Relaxed structures: amorphous Co55Zr20P19B6

A learned potential made each cell by melting and quenching, and DFT then relaxed it at 0 K.

A cell of the glass, with its volume free (6 B, 55 Co, 19 P and 20 Zr atoms), relaxed in r2SCAN:
100
Lattice="10.8905 0 0 0 10.8905 0 0 0 10.8905" pbc="T T T"
Co 1.015 1.608 0.138
Co 10.053 5.304 0.297
P 8.175 3.817 0.614
P 1.184 6.485 0.598
B 3.292 9.66 0.789
Co 9.589 9.963 0.754
Co 10.031 2.859 1.13
Co 5.618 6.379 1.067
Co 1.174 10.278 1.081
Zr 1.617 3.981 1.174
B 6.438 8.133 1.21
Co 3.276 0.723 1.301
Zr 7.759 0.881 1.347
Zr 5.362 3.339 1.4
Co 5.286 9.752 1.57
P 10.488 0.862 1.667
Zr 7.999 6.19 1.79
Co 3.512 7.864 1.96
P 9.656 8.217 2.005
P 3.913 5.647 2.13
Co 7.711 9.076 2.324
P 5.069 0.933 2.399
Co 10.834 6.44 2.415
P 10.144 4.43 2.603
Co 7.927 3.634 2.737
P 2.116 9.355 2.762
Co 3.241 3.854 3.138
Co 5.858 5.021 3.385
Zr 2.071 1.343 3.503
Zr 5.714 7.742 3.602
Zr 10.353 10.069 3.648
Co 6.48 10.748 3.642
Co 3.968 10.248 3.697
P 7.372 1.83 3.819
Co 1.432 7.362 3.797
Zr 9.902 2.235 3.922
Co 9.249 7.721 4.146
Co 0.946 4.181 4.252
P 4.833 3.304 4.435
P 7.671 9.254 4.643
Zr 8.944 5.28 4.771
Zr 3.357 5.797 4.766
Co 1.714 9.602 4.856
Co 5.149 1.301 5.122
Co 7.03 3.456 5.215
P 3.815 8.6 5.213
P 6.302 5.681 5.425
P 0.177 8.082 5.509
Co 2.984 3.054 5.643
P 0.915 2.375 5.766
Co 5.627 9.762 5.833
Co 10.836 0.432 5.895
Co 0.696 5.963 5.886
Co 7.398 7.568 5.986
Zr 7.947 0.728 6.088
Co 9.251 9.317 6.121
Zr 2.981 0.2 6.34
Co 9.573 3.099 6.545
Co 2.295 7.809 6.534
Co 9.573 7.066 6.883
Zr 5.058 3.796 7.055
B 10.064 5.121 7.1
Zr 5.085 7.197 7.141
Co 0.842 4.018 7.245
Co 7.886 5.161 7.206
Co 2.714 5.411 7.174
Co 0.465 9.416 7.223
Co 5.638 0.732 7.371
Co 7.445 2.822 7.737
Co 9.592 10.766 7.98
B 9.085 1.724 8.133
Co 6.725 9.447 8.149
Co 4.274 9.718 8.123
P 7.503 7.298 8.21
Co 3.71 1.63 8.332
Zr 0.829 1.429 8.366
P 2.134 9.197 8.532
B 5.841 2.245 8.739
Zr 0.708 6.497 8.708
Co 3.099 7.284 8.738
Co 9.313 8.579 8.741
P 4.053 5.335 8.928
Co 7.478 0.671 8.986
Co 2.335 3.761 9.048
Zr 9.726 3.744 9.257
Co 9.088 6.284 9.329
Zr 6.611 5.198 9.743
Co 0.213 9.86 9.736
B 8.853 10.284 9.803
Co 4.633 3.4 9.856
Co 2.629 10.713 9.979
Co 9.673 1.19 10.086
Co 7.068 2.589 10.229
Zr 5.201 0.433 10.287
Zr 4.842 8.17 10.275
P 3.003 2.067 10.414
Co 2.058 8.343 10.687
Co 10.365 7.741 10.846
Co 7.255 9.535 10.772
Co 3.245 5.918 10.889

A cell of the glass, with its volume free (6 B, 55 Co, 19 P and 20 Zr atoms), relaxed in r2SCAN:
100
Lattice="10.8665 0 0 0 10.8665 0 0 0 10.8665" pbc="T T T"
Co 3.083 3.346 0.059
Co 4.233 9.752 0.057
Zr 9.422 4.021 0.231
P 10.346 6.682 0.233
Co 5.988 0.353 0.485
Co 10.128 8.891 0.766
Zr 1.684 5.394 0.889
Co 1.922 9.937 1.048
Co 6.939 2.59 1.19
Co 3.343 7.682 1.194
Co 9.214 1.451 1.291
Zr 1.059 1.96 1.345
Zr 8.09 7.113 1.369
Co 4.856 4.11 1.646
Co 5.709 6.481 1.654
P 5.541 8.71 1.703
Co 4.029 1.602 1.762
Co 7.518 9.686 1.778
B 7.435 0.776 1.874
Co 7.586 4.746 2.202
Co 10.156 5.765 2.183
Co 10.693 10.646 2.367
P 3.661 5.929 2.505
Co 3.831 9.917 2.642
Co 10.342 3.575 2.781
Zr 1.16 7.951 2.797
P 9.343 8.989 2.884
Co 5.861 0.607 3.102
P 1.773 10.535 3.263
Zr 2.429 3.79 3.443
Co 4.48 7.692 3.431
P 4.894 2.788 3.46
P 9.893 1.509 3.587
Zr 7.654 2.672 3.609
Co 8.304 0.048 3.732
Co 8.852 5.067 4.103
Zr 5.865 5.238 4.117
Co 0.496 5.628 4.066
Zr 7.015 8.427 4.146
Co 1.006 1.499 4.176
Co 9.67 7.303 4.234
Zr 3.565 0.901 4.698
P 4.575 9.244 4.858
Co 2.403 9.154 4.998
Co 10.345 3.355 5.138
Zr 10.593 9.924 5.113
Co 5.829 2.383 5.358
Zr 3.209 6.501 5.395
Co 6.118 10.657 5.412
Co 3.694 3.665 5.552
P 7.872 6.401 5.591
Co 0.819 7.372 5.778
P 1.739 2.581 5.963
Co 1.414 4.728 5.979
P 8.034 9.933 6.13
Co 10.001 5.708 6.212
Co 7.75 4.254 6.339
Zr 8.519 1.606 6.398
Co 9.057 8.009 6.534
P 5.463 4.178 6.61
Co 0.242 1.189 6.825
P 4.932 0.97 6.888
Co 1.185 9.483 7.206
Co 2.616 0.755 7.262
Zr 3.901 9.315 7.442
B 0.97 5.907 7.458
P 4.559 6.616 7.628
Co 6.229 2.482 7.741
Co 6.804 0.049 7.824
Zr 10.469 3.689 7.789
Zr 6.837 7.977 7.825
Co 9.536 10.175 7.78
Co 10.796 7.548 7.991
Zr 2.924 4.214 8.144
Co 8.656 5.769 8.217
Co 6.157 5.144 8.409
Co 2.495 6.932 8.368
B 0.504 0.219 8.512
B 7.724 1.531 8.832
Co 4.445 0.686 9.021
Co 7.982 3.528 8.958
Co 9.784 1.58 9.269
Co 1.65 1.73 9.258
Co 0.397 5.618 9.377
P 10.717 9.258 9.39
P 5.814 9.858 9.377
Co 2.097 10.16 9.461
Co 8.871 7.624 9.646
B 7.111 6.52 9.783
P 1.017 3.613 10.038
P 3.127 8.225 9.963
Zr 5.454 2.781 10.103
Zr 8.315 10.312 10.243
Zr 4.587 5.959 10.308
Co 1.143 7.879 10.409
B 8.091 2.022 10.46
Co 6.453 8.268 10.626
Co 0.093 0.155 10.727
P 3.105 0.882 10.755
Co 6.866 4.85 10.83

A cell of the glass, with its volume free (6 B, 55 Co, 19 P and 20 Zr atoms), relaxed in r2SCAN:
100
Lattice="10.9041 0 0 0 10.9041 0 0 0 10.9041" pbc="T T T"
Co 7.713 7.64 0.038
B 1.016 0.519 0.104
Co 10.055 6.19 0.056
Co 5.096 0.949 0.307
Zr 7.748 0.151 0.556
Co 4.32 4.968 0.6
Co 6.743 3.041 0.666
Zr 3.482 8.379 0.733
Co 10.268 1.335 0.928
P 4.6 2.877 1.038
P 0.827 7.933 1.016
Co 5.731 6.8 1.148
Co 2.846 0.37 1.213
Zr 1.603 5.307 1.289
B 1.268 1.637 1.489
Co 7.812 5.188 1.557
P 8.524 2.454 1.748
P 4.996 10.327 1.83
Co 2.669 2.99 1.977
P 9.999 5.124 2.035
Co 6.725 8.879 1.985
Zr 9.339 7.649 2.173
P 3.772 6.413 2.347
Zr 0.515 10.213 2.391
Co 4.584 1.454 2.796
B 8.334 9.899 2.766
Co 1.884 7.566 2.928
Co 8.951 0.791 2.984
P 6.907 6.692 2.968
Zr 10.87 2.965 3.139
Zr 5.293 4.453 3.226
Co 7.214 2.766 3.376
Co 3.337 10.007 3.378
Co 2.124 1.27 3.516
Co 4.896 7.889 3.624
Co 0.332 6.015 3.844
P 2.454 3.654 4.06
Co 7.713 8.34 4.14
Zr 6.385 10.72 4.075
Zr 8.553 5.143 4.388
Co 3.237 5.774 4.394
P 10.605 0.778 4.475
Co 10.416 8.033 4.578
Co 9.25 9.993 4.644
P 5.478 2.241 4.728
Co 1.347 10.395 4.942
Co 6.488 6.538 5.164
Co 3.799 0.702 5.346
P 4.341 9.379 5.255
Zr 8.441 1.907 5.435
B 4.926 5.358 5.548
Co 1.239 4.842 5.58
Zr 1.833 8.033 5.726
Co 3.964 3.584 5.814
Co 6.548 3.993 5.8
Zr 1.156 2.26 6.106
Co 4.407 7.328 6.091
Co 6.269 8.869 6.144
Co 10.282 6.3 6.191
Co 8.645 7.97 6.245
Co 9.767 3.955 6.342
P 7.792 10.39 6.395
P 2.987 5.809 6.611
P 2.225 10.852 6.847
Co 7.81 5.711 7.122
Zr 10.416 10.296 7.071
Zr 5.819 1.555 7.193
B 0.458 4.464 7.397
P 6.052 7.12 7.542
Co 3.215 1.698 7.745
P 9.774 2.026 7.668
Co 4.868 5.205 7.682
Co 1.161 6.253 7.744
Co 7.921 3.401 7.827
Co 2.454 4.1 7.804
B 4.227 3.332 7.911
Co 10.421 7.889 8.017
Zr 4.208 9.672 8.058
Co 3.265 7.377 8.34
Co 8.224 0.708 8.424
Co 9.76 5.117 8.472
Co 0.502 2.883 8.625
P 1.476 8.79 8.552
Zr 7.439 9.035 8.632
Co 1.477 0.283 8.901
Co 5.924 0.233 9.333
P 8.93 6.926 9.257
Co 10.223 0.913 9.646
P 7.058 2.264 9.562
Co 5.046 3.117 9.628
Co 0.984 4.85 9.679
Co 3.222 5.475 9.654
Co 5.182 7.211 9.722
Zr 6.889 5.199 9.796
Co 1.383 7.131 9.986
Zr 2.448 2.528 10.239
Zr 10.162 9.248 10.264
Zr 9.591 3.517 10.523
Co 1.664 9.61 10.612
Co 5.79 9.271 10.738

A cell of the glass, with its volume free (6 B, 55 Co, 19 P and 20 Zr atoms), relaxed in r2SCAN:
100
Lattice="10.869 0 0 0 10.869 0 0 0 10.869" pbc="T T T"
Zr 8.595 1.746 0.088
Zr 10.809 6.8 0.401
Zr 4.087 8.334 0.413
Zr 2.379 0.512 0.547
Zr 0.664 3.51 0.6
Co 7.009 4.047 0.588
Co 5.587 6.001 0.619
Co 2.418 6.37 0.607
Co 5.021 0.738 0.78
P 5.087 2.936 0.808
Co 8.517 9.971 0.788
P 6.764 7.864 0.943
Co 3.374 4.224 1.253
Co 8.093 6.152 1.517
P 6.975 0.426 1.646
Co 10.59 9.535 1.763
Co 6.001 9.501 2.03
Co 0.266 1.181 2.162
P 9.927 5.027 2.239
P 3.939 10.184 2.243
Co 9.154 2.953 2.293
Co 5.6 4.653 2.449
Co 6.641 2.388 2.491
P 1.988 2.569 2.522
Co 8.432 8.434 2.522
Co 3.902 6.252 2.55
Zr 1.896 8.526 2.659
Co 10.39 7.105 2.846
Zr 1.584 5.224 3.091
Co 6.075 7.227 3.086
Zr 9.024 0.391 3.247
Co 7.805 4.493 3.257
Co 2.59 0.513 3.444
Co 5.242 0.638 3.36
Zr 4.032 2.961 3.919
P 0.58 0.17 4.152
Co 10.344 9.094 4.228
Co 4.216 9.222 4.262
Zr 10.833 2.887 4.491
P 6.522 3.234 4.647
Co 5.96 5.482 4.617
Zr 6.763 9.754 4.597
Zr 8.611 6.766 4.679
P 0.836 7.276 4.69
Co 8.146 1.876 5.061
Zr 3.494 6.447 5.092
P 3.908 0.476 5.239
Co 5.855 7.687 5.561
Co 5.789 1.393 5.7
Co 1.872 1.359 5.771
P 2.573 3.916 5.796
Co 8.014 4.355 5.805
Zr 1.967 9.526 5.832
Co 1.129 5.506 5.918
P 8.991 9.323 5.918
Co 10.27 0.189 6.048
Co 5.003 4.085 6.27
B 6.924 6.178 6.315
Co 10.433 7.605 6.44
P 10.116 4.797 6.455
P 4.124 8.214 6.793
Co 5.165 10.112 6.752
Co 7.681 0.142 6.883
Co 0.93 3.338 7.144
Zr 9.344 2.343 7.251
Co 6.69 2.642 7.366
Zr 3.814 2.086 7.488
Co 5.164 6.282 7.538
Co 8.715 5.929 7.588
P 10.866 9.41 7.557
P 6.852 4.796 7.724
Zr 7.394 8.172 7.689
B 5.97 0.767 7.885
Co 2.979 4.788 7.937
Zr 1.15 0.679 8.409
Zr 2.039 7.236 8.407
B 7.565 1.254 8.674
Co 9.332 10.845 8.746
Co 0.009 5.092 8.785
Co 10.253 7.652 8.809
Co 4.732 8.532 8.817
Co 5.191 4.144 9.024
P 1.747 3.321 9.092
Co 4.275 0.244 9.23
Co 7.881 3.451 9.241
P 2.806 9.592 9.322
Co 10.497 2.64 9.397
B 9.15 6.142 9.517
Co 5.911 2.008 9.682
Co 7.173 5.789 9.661
Co 4.214 6.17 9.7
B 6.101 7.529 9.842
Zr 6.548 10.166 9.923
B 2.727 4.843 10.125
Co 3.453 2.551 10.165
Co 8.267 7.874 10.299
P 10.017 9.274 10.251
Co 1.284 8.94 10.739
Co 10.787 0.384 10.825
Co 9.26 4.526 10.825
